Relaxed structures: Fd-3m LiGa(110) on I-42d ZnSnSb2(110)

2 cells of LiGa(110) on 1 of ZnSnSb2(110), with [1-12] along [1-11]; the film is strained by +2.8% and +2.4% in the plane and −0.7% along its normal. The learned potential PET-MAD placed the film on the substrate, for up to three pairs of terminations. DFT then relaxed up to 6 Å on each side of the interface, with the rest of the substrate held and the rest of the film rigid, and the same atoms of each slab alone.

The interface (24 Ga, 24 Li, 20 Sb, 10 Sn and 10 Zn atoms), relaxed in r2SCAN+rVV10:
88
Lattice="7.7172 0 0 -2.595 7.2678 0 0 0 48" pbc="T T F"
Sb 3.665 2.76 7.312
Sb -1.461 6.548 7.271
Zn 3.426 0.208 8.072
Sn 6.096 3.931 8.066
Zn -2.51 7.201 9.618
Sb 2.646 6.464 9.658
Sn 2.552 3.642 9.754
Sb -0.058 2.574 9.918
Sb -1.382 6.269 11.849
Sn 3.859 0 11.986
Zn -1.298 3.634 11.986
Sb 3.919 2.823 12.105
Sb 0.06 2.823 14.09
Sn 0 0 14.209
Zn 2.561 3.634 14.209
Sb 2.484 6.262 14.328
Sb 3.782 2.628 16.312
Zn 3.859 0 16.431
Sn -1.298 3.634 16.431
Sb -1.238 6.457 16.55
Sb 2.621 6.457 18.535
Zn 0 0 18.654
Sn 2.561 3.634 18.654
Sb -0.077 2.628 18.773
Sb -1.375 6.262 20.758
Sn 3.859 0 20.877
Zn -1.298 3.634 20.877
Sb 3.919 2.823 20.996
Sb 0.064 2.81 22.948
Zn 2.546 3.652 23.055
Sn -2.587 7.257 23.102
Sb 2.487 6.268 23.217
Sb 3.768 2.597 25.12
Sn 6.383 3.664 25.239
Zn 1.27 7.234 25.329
Sb -1.26 6.48 25.472
Sb 2.523 6.463 27.527
Sb -0.103 2.627 27.576
Sn 2.738 3.525 27.551
Zn -2.495 7.08 27.706
Li 6.357 0.905 29.642
Li 1.084 4.64 29.562
Li 4.002 5.347 29.637
Li 1.452 1.625 29.66
Ga -1.282 6.309 29.749
Ga 3.944 2.621 29.808
Ga 6.351 3.668 29.802
Ga 1.195 7.256 29.812
Ga 0.004 2.663 31.831
Ga 2.55 3.597 31.808
Ga 2.565 6.314 31.848
Li 5.206 1.726 31.941
Li 5.085 4.524 31.949
Li -0.008 5.393 31.887
Ga -2.564 7.201 31.869
Li 2.545 0.88 31.959
Li 6.462 0.84 34.042
Li 1.269 1.776 34.043
Ga 3.824 2.698 34.009
Ga -1.261 3.565 34.008
Li 1.291 4.486 34.018
Li 3.832 5.418 34.045
Ga -1.324 6.328 34.034
Ga 1.301 7.196 34.022
Li 2.593 0.849 36.189
Li 5.134 1.777 36.189
Ga -0.013 2.685 36.192
Ga 2.584 3.573 36.193
Li 5.154 4.483 36.189
Li -0.022 5.411 36.189
Ga 2.547 6.319 36.192
Ga -2.572 7.207 36.193
Li 6.408 0.878 38.31
Li 1.317 1.748 38.307
Li 1.252 4.512 38.31
Li 3.877 5.382 38.307
Ga 3.876 2.66 38.414
Ga 6.405 3.596 38.414
Ga -1.28 6.294 38.414
Ga 1.249 7.23 38.414
Ga 7.648 0.012 40.496
Ga 0.08 2.626 40.489
Ga 2.492 3.646 40.496
Ga 2.641 6.26 40.489
Li 2.448 0.957 40.727
Li 5.282 1.682 40.726
Li 5.01 4.591 40.727
Li 0.126 5.316 40.726

The strained slab of Fd-3m LiGa(110) alone (24 Ga and 24 Li atoms), relaxed in r2SCAN+rVV10:
48
Lattice="7.7172 0 0 -2.595 7.2678 0 0 0 25.6" pbc="T T F"
Li 6.271 0.979 7.133
Li 1.454 1.654 7.149
Li 1.117 4.611 7.138
Li 4.015 5.289 7.149
Ga 3.786 0.011 7.544
Ga 3.946 2.617 7.547
Ga 6.346 3.645 7.544
Ga -1.21 6.251 7.546
Ga 0.042 2.647 9.547
Ga 2.528 3.614 9.546
Ga 2.603 6.28 9.548
Ga 5.09 7.247 9.545
Li 2.499 0.915 9.634
Li 5.234 1.707 9.632
Li 5.059 4.549 9.634
Li 0.076 5.342 9.633
Ga 3.837 2.69 11.701
Ga -1.265 3.567 11.702
Ga -1.319 6.325 11.701
Ga 1.296 7.201 11.702
Li 6.445 0.853 11.759
Li 1.284 1.77 11.759
Li 1.288 4.487 11.76
Li 3.845 5.404 11.759
Li 2.593 0.847 13.89
Li 5.134 1.775 13.89
Ga -0.014 2.683 13.894
Ga 2.584 3.571 13.895
Li 5.154 4.481 13.89
Li -0.022 5.409 13.89
Ga 2.547 6.317 13.894
Ga -2.572 7.205 13.895
Li 6.408 0.876 16.012
Li 1.317 1.746 16.008
Li 1.252 4.51 16.012
Li 3.877 5.38 16.008
Ga 3.876 2.658 16.115
Ga 6.405 3.595 16.115
Ga -1.28 6.292 16.115
Ga 1.249 7.228 16.115
Ga 7.648 0.01 18.198
Ga 0.08 2.624 18.19
Ga 2.492 3.644 18.198
Ga 2.641 6.258 18.19
Li 2.448 0.955 18.428
Li 5.282 1.68 18.427
Li 5.01 4.589 18.428
Li 0.126 5.313 18.427
